Relaxed structures: Pmc21 AlGaN2(100) [wurtzite (11-20)] on P31c Si3N4(10-10)

3 cells of AlGaN2(100) on 2 of Si3N4(10-10), with [010] along [0001]; the film is strained by +3.3% and +1.5% in the plane and −1.2% along its normal. The learned potential PET-MAD placed the film on the substrate, for up to three pairs of terminations. DFT then relaxed up to 6 Å on each side of the interface, with the rest of the substrate held and the rest of the film rigid, and the same atoms of each slab alone.

The strained slab of Pmc21 AlGaN2(100) [wurtzite (11-20)] alone (36 Al, 36 Ga and 72 N atoms), relaxed in r2SCAN+rVV10:
144
Lattice="5.6136 0 0 0 15.4883 0 0 0 30.24" pbc="T T F"
N 1.846 0.326 6.633
N 0.123 2.908 6.633
N 1.846 5.489 6.633
N 0.123 8.07 6.633
N 1.846 10.652 6.633
N 0.123 13.233 6.633
Al 1.715 2.095 6.833
Al 0.254 4.677 6.833
Al 1.715 7.258 6.833
Al 0.254 9.839 6.833
Al 1.715 12.421 6.833
Al 0.254 15.002 6.833
N 4.739 0.223 8.144
Ga 4.712 2.206 8.095
N 2.844 2.805 8.144
Ga 2.87 4.787 8.094
N 4.739 5.386 8.144
Ga 4.712 7.368 8.095
N 2.844 7.967 8.144
Ga 2.87 9.95 8.094
N 4.739 10.549 8.144
Ga 4.712 12.531 8.095
N 2.844 13.13 8.144
Ga 2.87 15.113 8.094
N 1.867 0.279 9.702
Al 1.908 2.198 9.724
N 0.102 2.861 9.703
Al 0.062 4.78 9.724
N 1.867 5.442 9.702
Al 1.907 7.361 9.725
N 0.102 8.024 9.703
Al 0.062 9.943 9.724
N 1.867 10.605 9.702
Al 1.907 12.524 9.724
N 0.102 13.186 9.703
Al 0.062 15.106 9.724
Ga 2.855 4.779 11.249
Ga 2.855 9.941 11.249
Ga 2.855 15.104 11.249
N 4.74 0.218 11.257
Ga 4.728 2.201 11.251
N 2.842 2.796 11.259
N 4.74 5.381 11.257
Ga 4.728 7.364 11.251
N 2.842 7.959 11.259
N 4.74 10.544 11.257
Ga 4.728 12.526 11.251
N 2.842 13.122 11.259
N 1.864 0.275 12.803
Al 1.907 2.194 12.804
N 0.111 2.87 12.805
Al 0.057 4.785 12.804
N 1.864 5.438 12.803
Al 1.907 7.357 12.804
N 0.111 8.033 12.805
Al 0.057 9.948 12.804
N 1.864 10.601 12.803
Al 1.907 12.52 12.804
N 0.111 13.195 12.805
Al 0.057 15.11 12.804
N 4.74 0.223 14.355
Ga 4.724 2.207 14.356
N 2.832 2.79 14.356
Ga 2.852 4.777 14.355
N 4.74 5.386 14.355
Ga 4.724 7.37 14.356
N 2.832 7.953 14.356
Ga 2.852 9.94 14.355
N 4.74 10.549 14.355
Ga 4.724 12.532 14.356
N 2.832 13.116 14.356
Ga 2.852 15.103 14.355
N 1.864 0.275 15.907
Al 1.907 2.194 15.908
N 0.111 2.87 15.908
Al 0.057 4.785 15.907
N 1.864 5.438 15.907
Al 1.907 7.357 15.908
N 0.111 8.033 15.908
Al 0.057 9.948 15.907
N 1.864 10.601 15.907
Al 1.907 12.52 15.908
N 0.111 13.195 15.908
Al 0.057 15.11 15.907
N 4.74 0.223 17.459
Ga 4.724 2.207 17.46
N 2.832 2.79 17.46
Ga 2.852 4.777 17.459
N 4.74 5.386 17.459
Ga 4.724 7.37 17.46
N 2.832 7.953 17.46
Ga 2.852 9.94 17.459
N 4.74 10.549 17.459
Ga 4.724 12.532 17.46
N 2.832 13.116 17.46
Ga 2.852 15.103 17.459
N 1.855 0.282 19.007
Al 1.903 2.197 19.007
N 0.106 2.867 19.009
Al 0.057 4.782 19.005
N 1.855 5.445 19.007
Al 1.903 7.359 19.007
N 0.106 8.03 19.009
Al 0.057 9.945 19.005
N 1.855 10.607 19.007
Al 1.903 12.522 19.007
N 0.106 13.192 19.009
Al 0.057 15.107 19.005
Ga 4.716 2.201 20.534
Ga 2.857 4.781 20.533
Ga 4.716 7.364 20.534
Ga 2.857 9.944 20.533
Ga 4.716 12.526 20.534
Ga 2.857 15.107 20.533
N 4.752 0.214 20.558
N 2.821 2.793 20.558
N 4.752 5.377 20.558
N 2.821 7.956 20.558
N 4.752 10.54 20.558
N 2.821 13.119 20.558
N 1.855 0.291 22.128
Al 1.883 2.203 22.15
N 0.103 2.873 22.13
Al 0.077 4.785 22.149
N 1.855 5.454 22.128
Al 1.883 7.366 22.15
N 0.103 8.036 22.13
Al 0.077 9.947 22.149
N 1.855 10.617 22.128
Al 1.883 12.529 22.15
N 0.103 13.198 22.13
Al 0.077 15.11 22.149
Ga 4.528 2.083 23.424
Ga 3.043 4.665 23.423
Ga 4.528 7.246 23.424
Ga 3.043 9.828 23.423
Ga 4.528 12.409 23.424
Ga 3.043 14.99 23.423
N 4.721 0.267 23.598
N 2.85 2.848 23.6
N 4.721 5.43 23.598
N 2.85 8.01 23.6
N 4.721 10.593 23.598
N 2.85 13.173 23.6

The interface (36 Al, 36 Ga, 168 N and 72 Si atoms), relaxed in r2SCAN+rVV10:
312
Lattice="5.6136 0 0 0 15.4883 0 0 0 51.2" pbc="T T F"
Si 5.57 0.753 6.888
Si 5.57 8.497 6.888
N 1.598 1.053 7.03
N 1.598 8.797 7.03
N 2.188 3.832 7.165
N 2.188 11.576 7.165
N 4.275 1.631 7.36
N 0.08 6.882 7.38
N 4.275 9.376 7.36
N 0.08 14.626 7.38
Si 2.639 2.337 7.512
Si 2.639 10.081 7.512
N 2.951 6.314 7.737
N 2.951 14.058 7.737
Si 1.681 7.311 7.99
Si 1.681 15.055 7.99
Si 2.659 4.718 8.48
Si 4.455 6.425 8.499
Si 2.659 12.462 8.48
Si 4.455 14.169 8.499
Si 4.406 1.581 9.178
N 4.346 4.861 9.175
Si 4.406 9.325 9.178
N 4.346 12.605 9.175
N 2.893 2.305 9.329
N 2.893 10.049 9.329
N 0.167 2.429 9.667
N 1.585 7.73 9.66
N 4.462 7.704 9.674
N 0.167 10.174 9.667
N 4.462 15.448 9.674
N 1.585 15.474 9.66
N 1.467 4.974 9.793
N 1.467 12.718 9.793
Si 5.582 4.106 10.105
Si 5.582 11.85 10.105
Si 1.6 1.611 10.191
Si 1.6 9.356 10.191
Si 1.617 6.413 10.743
Si 1.617 14.157 10.743
Si 4.442 7.4 11.346
Si 4.442 15.145 11.346
N 3.018 6.502 11.742
N 3.018 14.246 11.742
N 5.298 3.872 11.837
N 0.223 6.506 11.765
N 5.298 11.616 11.837
N 0.223 14.25 11.765
N 1.53 1.687 11.913
N 1.53 9.431 11.913
N 4.337 1.158 12.218
N 4.337 8.902 12.218
Si 5.612 2.301 12.488
Si 5.612 10.045 12.488
Si 5.612 5.221 12.872
Si 5.612 12.966 12.872
Si 2.806 1.349 13.038
Si 2.806 9.093 13.038
Si 2.806 6.173 13.422
Si 2.806 13.917 13.422
N 1.53 5.03 13.692
N 1.53 12.774 13.692
N 4.337 5.559 13.997
N 4.337 13.303 13.997
N 2.491 0 14.073
N 2.491 7.744 14.073
N 3.025 2.628 14.195
N 0.218 2.664 14.174
N 0.218 10.409 14.174
N 3.025 10.372 14.195
Si 1.64 3.558 14.609
Si 1.64 11.303 14.609
Si 4.447 2.557 15.187
Si 4.447 10.301 15.187
Si 4.447 5.501 15.73
Si 4.447 13.245 15.73
Si 2.806 0.222 15.759
Si 2.806 7.966 15.759
N 4.337 1.028 16.003
N 4.337 8.772 16.003
N 1.644 3.872 16.308
N 4.45 3.872 16.308
N 0.218 6.324 16.329
N 3.025 6.324 16.287
N 1.644 11.616 16.308
N 4.45 11.616 16.308
N 0.218 14.068 16.329
N 3.025 14.068 16.287
N 1.53 1.028 16.613
N 1.53 8.772 16.613
Si 5.612 0.222 16.858
Si 1.64 5.501 16.886
Si 5.612 7.966 16.858
Si 1.64 13.245 16.886
Si 1.64 2.557 17.43
Si 1.64 10.301 17.43
Si 4.447 3.558 18.008
Si 4.447 11.303 18.008
N 0.218 2.628 18.421
N 3.025 2.664 18.442
N 0.218 10.372 18.421
N 3.025 10.409 18.442
N 5.298 0 18.544
N 5.298 7.744 18.544
N 1.53 5.559 18.619
N 1.53 13.303 18.619
N 4.337 5.03 18.924
N 4.337 12.774 18.924
Si 5.612 6.173 19.195
Si 5.612 13.917 19.195
Si 5.612 1.349 19.579
Si 5.612 9.093 19.579
Si 2.806 5.221 19.744
Si 2.806 12.966 19.744
Si 2.806 2.301 20.128
Si 2.806 10.045 20.128
N 1.53 1.158 20.399
N 1.53 8.902 20.399
N 4.371 1.728 20.748
N 4.311 9.382 20.664
N 2.447 11.618 20.735
N 2.513 3.873 20.822
N 3.013 14.288 20.834
N 0.206 6.52 20.904
N 3.031 6.473 20.948
N 0.227 14.285 20.858
Si 1.638 7.418 21.32
Si 1.635 15.184 21.301
Si 4.426 14.209 21.804
Si 4.453 6.387 21.968
Si 4.412 9.344 22.384
Si 2.754 11.844 22.403
Si 4.509 1.668 22.51
Si 2.84 4.073 22.539
N 4.268 12.684 22.567
N 0.195 10.209 22.818
N 4.362 4.875 22.854
N 3.002 10.195 22.878
N 3.037 2.421 23.048
N 1.619 7.76 23.02
N 1.641 15.459 22.997
N 4.504 15.478 22.963
N 4.4 7.753 23.068
N 1.435 12.585 23.251
N 0.186 2.444 23.393
Si 1.578 9.439 23.432
Si 5.471 11.807 23.438
N 1.645 4.857 23.521
Si 1.675 1.582 23.639
Si 5.612 4.316 24.036
Si 1.607 14.065 24.075
Si 1.596 6.462 24.183
Si 4.563 14.898 24.571
Si 4.508 7.37 24.767
N 0.073 6.182 24.881
N 4.84 11.612 24.951
N 3.055 14.18 24.958
N 1.596 9.738 25.16
N 0.379 14.314 25.253
N 1.69 1.408 25.448
N 2.822 7.043 25.41
N 5.322 3.643 25.681
N 4.303 0.683 25.807
Si 0.218 10.704 25.837
Si 5.544 1.958 25.885
N 4.587 8.85 25.9
Si 2.687 0.004 26.004
Si 2.787 8.807 26.001
Al 0.237 15.052 27.14
Al 0.194 4.686 27.219
N 0.647 11.494 27.308
Al 2.07 2.423 27.378
N 2.059 4.271 27.401
Al 2.177 6.537 27.396
Al 0.187 8.434 27.377
Al 2.14 12.552 27.382
N 2.108 14.521 27.378
N 0.405 1.529 27.518
N 2.1 8.636 27.524
N 0.299 6.558 27.564
N 3.166 11.722 28.733
Ga 5.06 12.252 28.689
N 5.01 14.316 28.708
N 3.075 1.532 28.813
N 4.981 4.036 28.899
N 4.927 8.977 28.948
Ga 3.082 9.64 28.857
Ga 3.156 15.031 28.909
Ga 4.951 2.098 28.957
Ga 3.098 4.512 28.998
N 3.084 6.434 29.032
Ga 4.89 6.962 29.148
N 0.381 11.653 30.342
Al 0.318 14.877 30.347
N 0.336 1.299 30.444
Al 2.128 1.976 30.448
N 2.095 9.069 30.444
Al 0.297 9.717 30.383
Al 2.203 12.296 30.37
N 2.141 14.229 30.378
N 2.085 3.854 30.516
Al 0.316 4.542 30.47
Al 2.135 7.143 30.482
N 0.383 6.431 30.595
N 3.098 11.717 31.945
Ga 5.007 12.291 31.935
N 5.015 14.275 31.931
N 3.082 1.349 31.972
Ga 4.967 1.955 31.998
N 4.979 3.929 32
Ga 3.113 4.562 32.008
N 3.099 6.546 32.012
Ga 4.964 7.164 32.049
N 4.992 9.146 31.979
Ga 3.102 9.729 31.978
Ga 3.114 14.861 31.976
N 0.363 1.297 33.532
Al 2.159 1.973 33.532
N 2.116 3.892 33.531
Al 0.309 4.545 33.531
N 0.363 6.46 33.532
Al 2.159 7.136 33.532
N 2.116 9.055 33.531
Al 0.309 9.708 33.531
N 0.363 11.623 33.532
Al 2.159 12.299 33.532
N 2.116 14.218 33.531
Al 0.309 14.871 33.531
N 3.084 1.377 35.084
Ga 4.976 1.96 35.084
N 4.992 3.944 35.083
Ga 3.104 4.553 35.083
N 3.084 6.54 35.084
Ga 4.976 7.123 35.084
N 4.992 9.107 35.083
Ga 3.104 9.715 35.083
N 3.084 11.703 35.084
Ga 4.976 12.286 35.084
N 4.992 14.27 35.083
Ga 3.104 14.878 35.083
N 0.363 1.297 36.636
Al 2.159 1.973 36.636
N 2.116 3.892 36.634
Al 0.309 4.545 36.635
N 0.363 6.46 36.636
Al 2.159 7.136 36.636
N 2.116 9.055 36.634
Al 0.309 9.708 36.635
N 0.363 11.623 36.636
Al 2.159 12.299 36.636
N 2.116 14.218 36.634
Al 0.309 14.871 36.635
N 3.084 1.377 38.187
Ga 4.976 1.96 38.187
N 4.992 3.944 38.186
Ga 3.104 4.553 38.186
N 3.084 6.54 38.187
Ga 4.976 7.123 38.187
N 4.992 9.107 38.186
Ga 3.104 9.715 38.186
N 3.084 11.703 38.187
Ga 4.976 12.286 38.187
N 4.992 14.27 38.186
Ga 3.104 14.878 38.186
N 0.358 1.3 39.737
Al 2.156 1.97 39.735
N 2.107 3.885 39.735
Al 0.309 4.548 39.732
N 0.358 6.463 39.737
Al 2.156 7.133 39.735
N 2.107 9.048 39.735
Al 0.309 9.711 39.732
N 0.358 11.626 39.737
Al 2.156 12.296 39.735
N 2.107 14.211 39.735
Al 0.309 14.874 39.732
N 3.073 1.374 41.286
Ga 4.968 1.966 41.261
N 5.004 3.953 41.285
Ga 3.109 4.549 41.261
N 3.073 6.537 41.286
Ga 4.968 7.129 41.261
N 5.004 9.116 41.285
Ga 3.109 9.711 41.261
N 3.073 11.7 41.286
Ga 4.968 12.292 41.261
N 5.004 14.279 41.285
Ga 3.109 14.874 41.261
N 0.355 1.294 42.857
Al 2.135 1.964 42.877
N 2.108 3.876 42.856
Al 0.33 4.545 42.876
N 0.355 6.457 42.857
Al 2.135 7.127 42.877
N 2.108 9.039 42.856
Al 0.33 9.708 42.876
N 0.355 11.62 42.857
Al 2.135 12.29 42.877
N 2.108 14.202 42.856
Al 0.33 14.871 42.876
Ga 4.781 2.084 44.152
Ga 3.296 4.665 44.151
Ga 4.781 7.247 44.152
Ga 3.296 9.828 44.151
Ga 4.781 12.41 44.152
Ga 3.296 14.991 44.151
N 3.102 1.32 44.327
N 4.973 3.9 44.326
N 3.102 6.482 44.327
N 4.973 9.063 44.326
N 3.102 11.645 44.327
N 4.973 14.226 44.326

The interface (36 Al, 36 Ga, 168 N and 72 Si atoms), relaxed in r2SCAN+rVV10:
312
Lattice="5.6136 0 0 0 15.4883 0 0 0 51.2" pbc="T T F"
Si 5.57 0.753 6.814
Si 5.57 8.497 6.814
N 1.598 1.053 6.957
N 1.598 8.797 6.957
N 2.188 3.832 7.091
N 2.188 11.576 7.091
N 4.275 1.631 7.287
N 0.08 6.882 7.306
N 4.275 9.376 7.287
N 0.08 14.626 7.306
Si 2.639 2.337 7.439
Si 2.639 10.081 7.439
N 2.951 6.314 7.663
N 2.951 14.058 7.663
Si 1.681 7.311 7.917
Si 1.681 15.055 7.917
Si 2.659 4.718 8.406
Si 4.455 6.425 8.425
Si 2.659 12.462 8.406
Si 4.455 14.169 8.425
Si 4.406 1.581 9.105
N 4.346 4.861 9.102
Si 4.406 9.325 9.105
N 4.346 12.605 9.102
N 2.893 2.305 9.255
N 2.893 10.049 9.255
N 0.167 2.429 9.594
N 1.585 7.73 9.586
N 4.462 7.704 9.6
N 0.167 10.174 9.594
N 4.462 15.448 9.6
N 1.585 15.474 9.586
N 1.467 4.974 9.72
N 1.467 12.718 9.72
Si 5.582 4.106 10.031
Si 5.582 11.85 10.031
Si 1.6 1.611 10.118
Si 1.6 9.356 10.118
Si 1.617 6.413 10.67
Si 1.617 14.157 10.67
Si 4.442 7.4 11.273
Si 4.442 15.145 11.273
N 0.223 6.506 11.691
N 3.018 6.502 11.668
N 0.223 14.25 11.691
N 3.018 14.246 11.668
N 1.53 1.687 11.839
N 5.298 3.872 11.764
N 1.53 9.431 11.839
N 5.298 11.616 11.764
N 4.337 1.158 12.144
N 4.337 8.902 12.144
Si 5.612 2.301 12.415
Si 5.612 10.045 12.415
Si 5.612 5.221 12.798
Si 5.612 12.966 12.798
Si 2.806 1.349 12.964
Si 2.806 9.093 12.964
Si 2.806 6.173 13.348
Si 2.806 13.917 13.348
N 1.53 5.03 13.619
N 1.53 12.774 13.619
N 4.337 5.559 13.924
N 4.337 13.303 13.924
N 2.491 0 13.999
N 2.491 7.744 13.999
N 3.025 2.628 14.122
N 0.218 2.664 14.101
N 0.218 10.409 14.101
N 3.025 10.372 14.122
Si 1.64 3.558 14.535
Si 1.64 11.303 14.535
Si 4.447 2.557 15.113
Si 4.447 10.301 15.113
Si 2.806 0.222 15.685
Si 4.447 5.501 15.656
Si 2.806 7.966 15.685
Si 4.447 13.245 15.656
N 4.337 1.028 15.929
N 4.337 8.772 15.929
N 1.644 3.872 16.235
N 4.45 3.872 16.235
N 3.025 6.324 16.214
N 1.644 11.616 16.235
N 4.45 11.616 16.235
N 3.025 14.068 16.214
N 0.218 6.324 16.256
N 0.218 14.068 16.256
N 1.53 1.028 16.54
N 1.53 8.772 16.54
Si 5.612 0.222 16.784
Si 1.64 5.501 16.813
Si 5.612 7.966 16.784
Si 1.64 13.245 16.813
Si 1.64 2.557 17.356
Si 1.64 10.301 17.356
Si 4.447 3.558 17.934
Si 4.447 11.303 17.934
N 0.218 2.628 18.348
N 0.218 10.372 18.348
N 3.025 2.664 18.368
N 3.025 10.409 18.368
N 5.298 0 18.47
N 1.53 5.559 18.546
N 5.298 7.744 18.47
N 1.53 13.303 18.546
N 4.337 5.03 18.851
N 4.337 12.774 18.851
Si 5.612 6.173 19.121
Si 5.612 13.917 19.121
Si 5.612 1.349 19.505
Si 5.612 9.093 19.505
Si 2.806 5.221 19.671
Si 2.806 12.966 19.671
Si 2.806 2.301 20.055
Si 2.806 10.045 20.055
N 1.53 1.158 20.325
N 1.53 8.902 20.325
N 4.342 9.436 20.622
N 4.357 1.712 20.651
N 2.51 3.88 20.742
N 2.462 11.62 20.686
N 0.203 6.52 20.815
N 3.041 6.488 20.834
N 0.229 14.265 20.79
N 3.02 14.268 20.78
Si 1.638 7.385 21.227
Si 1.638 15.181 21.226
Si 4.436 14.233 21.76
Si 4.446 6.375 21.87
Si 4.362 9.323 22.332
Si 4.506 1.694 22.412
Si 2.752 11.873 22.361
Si 2.833 4.085 22.465
N 4.264 12.715 22.592
N 4.359 4.889 22.754
N 2.963 10.202 22.817
N 4.527 0.017 22.896
N 1.608 7.711 22.914
N 1.657 15.471 22.904
N 3.035 2.436 22.956
N 4.362 7.727 22.964
N 0.216 2.523 23.138
N 0.071 10.18 23.084
N 1.466 12.621 23.243
Si 1.599 9.349 23.321
N 1.647 4.901 23.431
Si 1.64 1.616 23.517
Si 5.47 12.018 23.586
Si 0.022 4.273 23.881
Si 1.664 14.141 24.048
Si 1.542 6.465 24.175
Si 4.587 15.03 24.553
Si 4.439 7.307 24.678
N 0.04 6.215 24.86
N 1.474 9.51 25.031
Si 5.455 10.113 24.998
N 3.062 14.334 24.986
N 4.902 11.633 25.121
N 0.35 14.265 25.134
N 1.578 1.402 25.27
N 2.783 7.073 25.395
N 5.397 3.661 25.492
N 4.441 8.872 25.533
N 4.338 0.901 25.617
Si 2.753 0.274 25.895
Si 0.006 2.014 25.853
Si 2.758 8.862 25.91
Ga 0.548 14.2 27.134
Ga 0.4 4.206 27.247
Ga 2.348 6.357 27.37
N 2.442 9.634 27.45
N 2.26 4.509 27.508
Ga 2.377 11.613 27.511
N 2.271 15.284 27.478
N 0.317 2.173 27.562
N 0.642 7.146 27.61
N 0.755 12.399 27.591
Ga 0.585 8.933 27.701
Ga 2.072 1.731 27.832
Al 3.306 14.362 28.832
N 5.103 14.966 28.766
N 5.063 4.683 28.922
N 3.413 7.202 28.897
Al 5.261 11.769 28.896
N 3.464 12.418 28.858
Al 5.063 1.384 28.964
Al 3.279 4.065 28.954
Al 5.192 6.546 28.966
Al 3.393 9.071 28.993
N 5.137 9.847 28.951
N 3.347 2.151 29.086
Ga 0.48 3.987 30.438
Ga 0.481 14.303 30.389
N 2.389 14.89 30.445
N 0.456 1.976 30.49
N 2.357 4.599 30.538
Ga 2.364 6.562 30.472
N 0.486 7.176 30.549
Ga 0.527 9.135 30.549
N 2.413 9.756 30.473
Ga 2.391 11.756 30.465
N 0.503 12.326 30.512
Ga 2.331 1.378 30.585
Al 5.158 1.392 32.044
Al 3.307 3.99 32.042
N 5.108 4.633 32.029
N 3.366 7.24 32.032
Al 3.323 9.148 32.046
N 5.117 9.825 32.043
Al 5.173 11.738 32.035
N 3.371 12.393 32.022
Al 3.311 14.306 32.015
N 5.118 14.963 31.993
N 3.363 2.065 32.065
Al 5.158 6.548 32.05
Ga 2.367 1.405 33.586
N 0.475 1.988 33.586
Ga 0.495 3.976 33.585
N 2.383 4.584 33.585
Ga 2.367 6.568 33.586
N 0.475 7.151 33.586
Ga 0.495 9.139 33.585
N 2.383 9.747 33.585
Ga 2.367 11.731 33.586
N 0.475 12.314 33.586
Ga 0.495 14.301 33.585
N 2.383 14.91 33.585
Al 5.164 1.392 35.138
N 3.367 2.068 35.138
Al 3.314 3.983 35.137
N 5.12 4.636 35.137
Al 5.164 6.555 35.138
N 3.367 7.231 35.138
Al 3.314 9.146 35.137
N 5.12 9.799 35.137
Al 5.164 11.718 35.138
N 3.367 12.394 35.138
Al 3.314 14.309 35.137
N 5.12 14.962 35.137
Ga 2.367 1.405 36.69
N 0.475 1.988 36.69
Ga 0.495 3.976 36.689
N 2.383 4.584 36.689
Ga 2.367 6.568 36.69
N 0.475 7.151 36.69
Ga 0.495 9.139 36.689
N 2.383 9.747 36.689
Ga 2.367 11.731 36.69
N 0.475 12.314 36.69
Ga 0.495 14.301 36.689
N 2.383 14.91 36.689
Al 5.164 1.392 38.242
N 3.367 2.068 38.242
Al 3.314 3.983 38.241
N 5.12 4.636 38.24
Al 5.164 6.555 38.242
N 3.367 7.231 38.242
Al 3.314 9.146 38.241
N 5.12 9.799 38.24
Al 5.164 11.718 38.242
N 3.367 12.394 38.242
Al 3.314 14.309 38.241
N 5.12 14.962 38.24
Ga 2.37 1.401 39.79
N 0.483 1.994 39.788
Ga 0.499 3.979 39.792
N 2.384 4.579 39.788
Ga 2.37 6.564 39.79
N 0.483 7.157 39.788
Ga 0.499 9.141 39.792
N 2.384 9.742 39.788
Ga 2.37 11.726 39.79
N 0.483 12.32 39.788
Ga 0.499 14.304 39.792
N 2.384 14.905 39.788
Al 5.162 1.395 41.317
N 3.356 2.058 41.343
Al 3.32 3.977 41.317
N 5.125 4.638 41.343
Al 5.162 6.558 41.317
N 3.356 7.22 41.343
Al 3.32 9.14 41.317
N 5.125 9.801 41.343
Al 5.162 11.721 41.317
N 3.356 12.383 41.343
Al 3.32 14.302 41.317
N 5.125 14.964 41.343
Ga 2.353 1.405 42.949
N 0.488 2.006 42.9
N 2.379 4.587 42.9
Ga 2.353 6.568 42.949
N 0.488 7.169 42.9
N 2.379 9.75 42.9
Ga 2.353 11.731 42.949
N 0.488 12.332 42.9
N 2.379 14.913 42.9
Ga 0.514 3.987 42.951
Ga 0.514 9.15 42.951
Ga 0.514 14.313 42.951
Al 4.969 1.296 44.201
Al 3.51 3.877 44.201
Al 4.969 6.458 44.201
Al 3.51 9.04 44.201
Al 4.969 11.621 44.201
Al 3.51 14.203 44.201
N 3.379 2.11 44.407
N 5.099 4.692 44.405
N 3.379 7.273 44.407
N 5.099 9.855 44.405
N 3.379 12.436 44.407
N 5.099 15.018 44.405

The strained slab of Pmc21 AlGaN2(100) [wurtzite (11-20)] alone (36 Al, 36 Ga and 72 N atoms), relaxed in r2SCAN+rVV10:
144
Lattice="5.6136 0 0 0 15.4883 0 0 0 30.24" pbc="T T F"
N 0.507 2.048 6.639
N 2.361 4.629 6.639
N 0.507 7.211 6.639
N 2.361 9.792 6.639
N 0.507 12.373 6.639
N 2.361 14.955 6.639
Ga 2.187 1.286 6.802
Ga 0.681 3.867 6.802
Ga 2.187 6.449 6.802
Ga 0.681 9.03 6.802
Ga 2.187 11.611 6.802
Ga 0.681 14.193 6.802
Al 5.151 1.404 8.084
N 3.37 2.075 8.111
Al 3.331 3.985 8.084
N 5.112 4.656 8.111
Al 5.151 6.566 8.084
N 3.37 7.238 8.111
Al 3.331 9.148 8.084
N 5.112 9.819 8.111
Al 5.151 11.729 8.084
N 3.37 12.4 8.111
Al 3.331 14.311 8.084
N 5.112 14.982 8.111
Ga 2.365 1.394 9.696
N 0.472 1.99 9.686
Ga 0.504 3.975 9.695
N 2.396 4.572 9.685
Ga 2.365 6.557 9.696
N 0.472 7.153 9.686
Ga 0.504 9.138 9.695
N 2.396 9.735 9.685
Ga 2.365 11.72 9.696
N 0.472 12.316 9.686
Ga 0.503 14.3 9.696
N 2.396 14.898 9.685
Al 5.165 1.394 11.228
N 3.367 2.063 11.231
Al 3.317 3.979 11.229
N 5.116 4.641 11.231
Al 5.165 6.556 11.228
N 3.367 7.226 11.231
Al 3.317 9.142 11.229
N 5.116 9.804 11.231
Al 5.165 11.719 11.228
N 3.367 12.389 11.231
Al 3.317 14.304 11.229
N 5.116 14.967 11.231
Ga 2.372 1.402 12.78
N 0.48 1.985 12.78
Ga 0.5 3.973 12.779
N 2.388 4.581 12.779
Ga 2.372 6.565 12.78
N 0.48 7.148 12.78
Ga 0.5 9.136 12.779
N 2.388 9.744 12.779
Ga 2.372 11.728 12.78
N 0.48 12.311 12.78
Ga 0.5 14.298 12.779
N 2.388 14.907 12.779
Al 5.168 1.389 14.332
N 3.372 2.065 14.332
Al 3.318 3.98 14.331
N 5.125 4.633 14.331
Al 5.168 6.552 14.332
N 3.372 7.228 14.332
Al 3.318 9.143 14.331
N 5.125 9.796 14.331
Al 5.168 11.715 14.332
N 3.372 12.391 14.332
Al 3.318 14.306 14.331
N 5.125 14.959 14.331
Ga 2.372 1.402 15.884
N 0.48 1.985 15.884
Ga 0.5 3.973 15.883
N 2.388 4.581 15.883
Ga 2.372 6.565 15.884
N 0.48 7.148 15.884
Ga 0.5 9.136 15.883
N 2.388 9.744 15.883
Ga 2.372 11.728 15.884
N 0.48 12.311 15.884
Ga 0.5 14.298 15.883
N 2.388 14.907 15.883
Al 5.168 1.389 17.436
N 3.372 2.065 17.436
Al 3.318 3.98 17.435
N 5.125 4.633 17.435
Al 5.168 6.552 17.436
N 3.372 7.228 17.436
Al 3.318 9.143 17.435
N 5.125 9.796 17.435
Al 5.168 11.715 17.436
N 3.372 12.391 17.436
Al 3.318 14.306 17.435
N 5.125 14.959 17.435
Ga 2.374 1.398 18.984
N 0.488 1.991 18.982
Ga 0.503 3.976 18.986
N 2.389 4.576 18.982
Ga 2.374 6.561 18.984
N 0.488 7.154 18.982
Ga 0.503 9.138 18.986
N 2.389 9.739 18.982
Ga 2.374 11.723 18.984
N 0.488 12.317 18.982
Ga 0.503 14.301 18.986
N 2.389 14.902 18.982
Al 5.167 1.392 20.511
N 3.361 2.054 20.537
Al 3.324 3.974 20.511
N 5.129 4.635 20.537
Al 5.167 6.555 20.511
N 3.361 7.217 20.537
Al 3.324 9.137 20.511
N 5.129 9.798 20.537
Al 5.167 11.718 20.511
N 3.361 12.38 20.537
Al 3.324 14.299 20.511
N 5.129 14.961 20.537
Ga 2.358 1.402 22.143
N 0.492 2.003 22.094
Ga 0.518 3.984 22.145
N 2.384 4.584 22.094
Ga 2.358 6.565 22.143
N 0.492 7.166 22.094
Ga 0.518 9.147 22.145
N 2.384 9.747 22.094
Ga 2.358 11.728 22.143
N 0.492 12.329 22.094
Ga 0.518 14.31 22.145
N 2.384 14.91 22.094
Al 4.973 1.293 23.395
Al 3.514 3.874 23.395
Al 4.973 6.455 23.395
Al 3.514 9.037 23.395
Al 4.973 11.618 23.395
Al 3.514 14.2 23.395
N 3.384 2.107 23.601
N 5.104 4.689 23.599
N 3.384 7.27 23.601
N 5.104 9.852 23.599
N 3.384 12.432 23.601
N 5.104 15.015 23.599
